Relaxed point defects in Er5AuPd2 (Cmcm)

Each is one defect in a periodic cell, named by the atoms that it adds and removes. Nearby atoms may have rearranged, and its site needn't be the most stable one. Unless it was free, the lattice is the bulk crystal's, which may come from another functional.

One interstitial H atom (Au2Er10HPd4), relaxed in r2SCAN with the lattice free:
17
Lattice="-0.0391 0.0187 6.2115 -0.086 8.2578 0.0248 -7.2339 -12.3111 0.0086" pbc="T T T"
Pd -4.519 -2.372 1.246
Er -1.912 -0.918 1.26
Er -0.155 2.113 1.446
Au -0.197 5.022 1.563
Er -5.693 -4.973 1.742
Pd -3.095 1.732 1.797
Er -2.649 -3.838 3.05
H -0.145 0.046 3.044
Er -4.96 -0.124 3.071
Pd -4.514 -5.694 4.325
Er -1.916 1.011 4.38
Au -0.178 3.328 4.55
Er -0.221 6.236 4.667
Er -5.698 -3.043 4.862
Pd -3.09 -1.59 4.875
Er -2.686 -4.315 6.15
Er -4.876 -7.885 6.158
